Relaxed structures: Ir(111) on YTaO4(010) (M′-fergusonite structure)

The metal film is strained to fit the substrate, and the learned potential PET-MAD placed it. DFT then relaxed the substrate's upper half and the film's two nearest planes, with the rest of the film rigid.

The substrate's slab alone (48 O, 12 Ta and 12 Y atoms), relaxed in r2SCAN+rVV10:
72
Lattice="-4.7196 -5.0706 0 6.4343 -10.1411 0 0 0 29.8555" pbc="T T F"
O 1.075 -11.585 5.5
O -1.434 -8.698 5.5
O 3.857 -8.698 5.5
O 0.503 -6.514 5.5
O -2.006 -3.627 5.5
O -0.068 -1.444 5.5
Y 2.466 -10.142 6.436
Y -3.397 -5.071 6.436
Y 1.894 -5.071 6.436
Ta -0.465 -7.606 6.614
Ta 4.826 -7.606 6.614
Ta -1.037 -2.536 6.614
O 1.498 -13.894 7.355
O 4.005 -11.459 7.354
O 0.927 -8.823 7.355
O -1.857 -6.388 7.354
O 3.434 -6.388 7.354
O 0.355 -3.753 7.355
O 1.342 -11.509 8.155
O -1.702 -8.773 8.156
O 3.59 -8.773 8.156
O 0.771 -6.439 8.155
O -2.273 -3.703 8.156
O 0.199 -1.368 8.155
Ta 2.752 -12.677 8.85
Ta 2.18 -7.606 8.85
Ta 1.609 -2.535 8.85
Y -0.18 -10.141 9.198
Y 5.112 -10.141 9.198
Y -0.751 -5.071 9.198
O 2.089 -13.935 10.042
O 3.414 -11.418 10.042
O 1.518 -8.864 10.042
O -2.448 -6.348 10.042
O 2.843 -6.348 10.042
O 0.946 -3.793 10.042
O 0.786 -11.415 10.966
O -1.146 -8.867 10.966
O 4.145 -8.867 10.966
O 0.215 -6.345 10.966
O -1.718 -3.797 10.966
O -0.357 -1.274 10.966
Y 2.466 -10.141 11.794
Y -3.397 -5.071 11.794
Y 1.894 -5.071 11.794
Ta -0.466 -7.606 12.148
Ta 4.825 -7.606 12.148
Ta -1.037 -2.535 12.148
O 1.518 -13.844 12.835
O 3.985 -11.509 12.835
O 0.946 -8.773 12.835
O -1.878 -6.439 12.835
O 3.413 -6.439 12.835
O 0.375 -3.703 12.835
O 1.357 -11.462 13.648
O -1.717 -8.821 13.648
O 3.575 -8.821 13.648
O 0.785 -6.391 13.648
O -2.288 -3.75 13.648
O 0.214 -1.321 13.648
Ta 2.751 -12.677 14.384
Ta 2.18 -7.606 14.384
Ta 1.608 -2.536 14.384
Y -0.18 -10.141 14.562
Y 5.111 -10.141 14.562
Y -0.752 -5.071 14.562
O 1.783 -13.77 15.496
O 3.72 -11.583 15.496
O 1.211 -8.7 15.496
O -2.143 -6.513 15.496
O 3.148 -6.513 15.496
O 0.64 -3.629 15.496

The strained film alone (52 Ir atoms), relaxed in r2SCAN+rVV10:
52
Lattice="-4.7196 -5.0706 0 6.4343 -10.1411 0 0 0 29.8555" pbc="T T F"
Ir 0.562 -13.302 17.802
Ir 2.872 -12.131 17.802
Ir 5.182 -10.961 17.802
Ir 0.661 -10.571 17.802
Ir 2.971 -9.401 17.802
Ir -1.55 -9.011 17.802
Ir 0.761 -7.841 17.802
Ir 3.071 -6.671 17.802
Ir -1.45 -6.281 17.802
Ir 0.86 -5.111 17.802
Ir -3.661 -4.721 17.802
Ir -1.351 -3.55 17.802
Ir 0.959 -2.38 17.802
Ir 1.347 -11.971 19.996
Ir 3.657 -10.801 19.996
Ir -0.864 -10.411 19.996
Ir 5.967 -9.631 19.996
Ir 1.446 -9.241 19.996
Ir 3.756 -8.071 19.996
Ir -0.765 -7.681 19.996
Ir 1.545 -6.511 19.996
Ir -2.976 -6.121 19.996
Ir -0.666 -4.951 19.996
Ir 1.645 -3.781 19.996
Ir -2.876 -3.39 19.996
Ir -0.566 -2.22 19.996
Ir 2.035 -13.38 22.188
Ir 4.345 -12.21 22.188
Ir -0.176 -11.82 22.188
Ir 2.134 -10.65 22.188
Ir 4.444 -9.48 22.188
Ir -0.077 -9.09 22.188
Ir 2.233 -7.919 22.188
Ir -2.288 -7.529 22.188
Ir 0.022 -6.359 22.188
Ir 2.332 -5.189 22.188
Ir -2.189 -4.799 22.188
Ir 0.121 -3.629 22.188
Ir 0.221 -0.899 22.188
Ir 0.527 -13.25 24.402
Ir 2.838 -12.08 24.402
Ir 5.148 -10.91 24.402
Ir 0.627 -10.52 24.402
Ir 2.937 -9.35 24.402
Ir -1.584 -8.96 24.402
Ir 0.726 -7.79 24.402
Ir 3.036 -6.619 24.402
Ir -1.485 -6.229 24.402
Ir 0.825 -5.059 24.402
Ir -3.696 -4.669 24.402
Ir -1.386 -3.499 24.402
Ir 0.925 -2.329 24.402
